Relaxed structures from a DFT study of gaseous Si2Me6; name: hexamethyldisilane

They can include metastable forms and fragments. An ion may have rearranged or come apart. Learned potentials proposed many of the starting structures.

The neutral form of SiMe3(SiMe3) (6 C, 18 H and 2 Si atoms, singlet), relaxed in ωB97X-D3(BJ):
26
pbc="F F F"
Si 0.23 -0.194 -1.126
C -1.295 0.172 -2.164
H -2.141 -0.468 -1.867
H -1.097 -0.005 -3.234
H -1.611 1.222 -2.049
C 1.639 0.918 -1.691
H 1.873 0.751 -2.755
H 2.555 0.725 -1.11
H 1.38 1.982 -1.565
C 0.728 -1.991 -1.378
H 1.626 -2.241 -0.79
H -0.078 -2.674 -1.067
H 0.952 -2.194 -2.439
C -1.631 -0.927 1.695
Si -0.231 0.193 1.126
C 1.299 -0.16 2.163
C -0.74 1.987 1.375
H -2.549 -0.742 1.115
H -1.864 -0.758 2.759
H -1.364 -1.989 1.573
H 1.623 -1.207 2.049
H 1.101 0.017 3.233
H 2.14 0.486 1.864
H -0.962 2.191 2.436
H -1.641 2.229 0.789
H 0.06 2.675 1.06

The cation of SiMe3(SiMe3) (6 C, 18 H and 2 Si atoms, charge +1, doublet), relaxed in ωB97X-D3(BJ):
26
pbc="F F F"
Si 0.793 0.424 0.94
C -0.276 0.235 2.437
H 0.278 0.646 3.301
H -1.217 0.798 2.352
H -0.5 -0.819 2.654
C 1.122 2.158 0.387
H 1.859 2.599 1.083
H 0.216 2.78 0.42
H 1.557 2.199 -0.622
C 2.208 -0.759 0.797
H 2.746 -0.646 -0.155
H 1.891 -1.805 0.915
H 2.918 -0.534 1.614
C -1.396 -2.019 -0.224
Si -0.793 -0.424 -0.94
C 0.372 -0.563 -2.37
C -2.03 0.948 -1.028
H -2.013 -1.862 0.672
H -0.572 -2.707 0.016
H -2.028 -2.512 -0.985
H 1.131 -1.342 -2.209
H -0.218 -0.848 -3.259
H 0.871 0.391 -2.597
H -2.527 1.124 -0.063
H -1.581 1.886 -1.383
H -2.81 0.652 -1.753
